Relaxed crystal structures

Hf2Zr4Fe9Co3 (P-3m1), relaxed in r2SCAN:
{"group": "P-3m1", "cell": {"a": 5.002, "c": 12.158}, "sites": [["Co", "1a", 0, 0, 0], ["Co", "2d", "1/3", "2/3", 0.6665], ["Fe", "3f", 0.5, 0, 0.5], ["Fe", "6i", 0.1666, 0.8334, 0.8325], ["Zr", "2c", 0, 0, 0.3745], ["Zr", "2d", "1/3", "2/3", 0.0421], ["Hf", "2d", "1/3", "2/3", 0.2925]]}

HfZr2Fe5Co (P-3m1), relaxed in r2SCAN:
{"group": "P-3m1", "cell": {"a": 5, "c": 12.19}, "sites": [["Fe", "1a", 0, 0, 0], ["Co", "2d", "1/3", "2/3", 0.6662], ["Fe", "3f", 0.5, 0, 0.5], ["Fe", "6i", 0.1667, 0.8333, 0.8314], ["Zr", "2c", 0, 0, 0.3747], ["Zr", "2d", "1/3", "2/3", 0.0425], ["Hf", "2d", "1/3", "2/3", 0.2929]]}

ScHfZrFe5Co (P-3m1), relaxed in r2SCAN:
{"group": "P-3m1", "cell": {"a": 4.99, "c": 12.138}, "sites": [["Fe", "1a", 0, 0, 0], ["Co", "2d", "1/3", "2/3", 0.665], ["Fe", "3f", 0.5, 0, 0.5], ["Fe", "6i", 0.1665, 0.8335, 0.8304], ["Sc", "2c", 0, 0, 0.3768], ["Zr", "2d", "1/3", "2/3", 0.0431], ["Hf", "2d", "1/3", "2/3", 0.2949]]}

Sc2HfFe5Co (P-3m1), relaxed in r2SCAN:
{"group": "P-3m1", "cell": {"a": 4.982, "c": 12.093}, "sites": [["Fe", "1a", 0, 0, 0], ["Co", "2d", "1/3", "2/3", 0.6654], ["Fe", "3f", 0.5, 0, 0.5], ["Fe", "6i", 0.1662, 0.8338, 0.8307], ["Sc", "2c", 0, 0, 0.3763], ["Sc", "2d", "1/3", "2/3", 0.0406], ["Hf", "2d", "1/3", "2/3", 0.2927]]}

Sc2TiFe5Co (P-3m1), relaxed in r2SCAN:
{"group": "P-3m1", "cell": {"a": 4.942, "c": 11.982}, "sites": [["Fe", "1a", 0, 0, 0], ["Co", "2d", "1/3", "2/3", 0.6648], ["Fe", "3f", 0.5, 0, 0.5], ["Fe", "6i", 0.1665, 0.8335, 0.8296], ["Sc", "2c", 0, 0, 0.3746], ["Sc", "2d", "1/3", "2/3", 0.0431], ["Ti", "2d", "1/3", "2/3", 0.2937]]}

Sc2HfFe5Co (R-3m), relaxed in r2SCAN:
{"group": "R-3m", "cell": {"a": 4.989, "c": 36.308}, "sites": [["Fe", "3a", 0, 0, 0], ["Co", "6c", 0, 0, 0.1117], ["Fe", "9d", 0.5, 0, 0.5], ["Fe", "18h", 0.1675, 0.8325, 0.0556], ["Hf", "6c", 0, 0, 0.3192], ["Sc", "6c", 0, 0, 0.2356], ["Sc", "6c", 0, 0, 0.4579]]}
